Relaxed crystal structures

RbHgBi (P63/mmc), relaxed in r2SCAN+rVV10:
{"group": "P6_3/mmc", "cell": {"a": 4.986, "c": 10.691}, "sites": [["Rb", "2a", 0, 0, 0], ["Hg", "2c", "1/3", "2/3", 0.25], ["Bi", "2d", "1/3", "2/3", 0.75]]}

RbGaSn (P63/mmc), relaxed in r2SCAN+rVV10:
{"group": "P6_3/mmc", "cell": {"a": 4.536, "c": 11.601}, "sites": [["Rb", "2a", 0, 0, 0], ["Ga", "2c", "1/3", "2/3", 0.25], ["Sn", "2d", "1/3", "2/3", 0.75]]}

RbHgSb (P63/mmc), relaxed in r2SCAN+rVV10:
{"group": "P6_3/mmc", "cell": {"a": 4.839, "c": 10.67}, "sites": [["Rb", "2a", 0, 0, 0], ["Hg", "2c", "1/3", "2/3", 0.25], ["Sb", "2d", "1/3", "2/3", 0.75]]}

RbZnBi (P63/mmc), relaxed in r2SCAN+rVV10:
{"group": "P6_3/mmc", "cell": {"a": 4.67, "c": 11.165}, "sites": [["Rb", "2a", 0, 0, 0], ["Zn", "2c", "1/3", "2/3", 0.25], ["Bi", "2d", "1/3", "2/3", 0.75]]}

RbAgTe (P63/mmc), relaxed in r2SCAN+rVV10:
{"group": "P6_3/mmc", "cell": {"a": 4.796, "c": 10.058}, "sites": [["Rb", "2a", 0, 0, 0], ["Ag", "2c", "1/3", "2/3", 0.25], ["Te", "2d", "1/3", "2/3", 0.75]]}

RbHgSb (P63/mmc), relaxed in MS2:
{"group": "P6_3/mmc", "cell": {"a": 4.835, "c": 10.92}, "sites": [["Rb", "2a", 0, 0, 0], ["Hg", "2c", "1/3", "2/3", 0.25], ["Sb", "2d", "1/3", "2/3", 0.75]]}

RbZnBi (P63/mmc), relaxed in MS2:
{"group": "P6_3/mmc", "cell": {"a": 4.658, "c": 11.301}, "sites": [["Rb", "2a", 0, 0, 0], ["Zn", "2c", "1/3", "2/3", 0.25], ["Bi", "2d", "1/3", "2/3", 0.75]]}
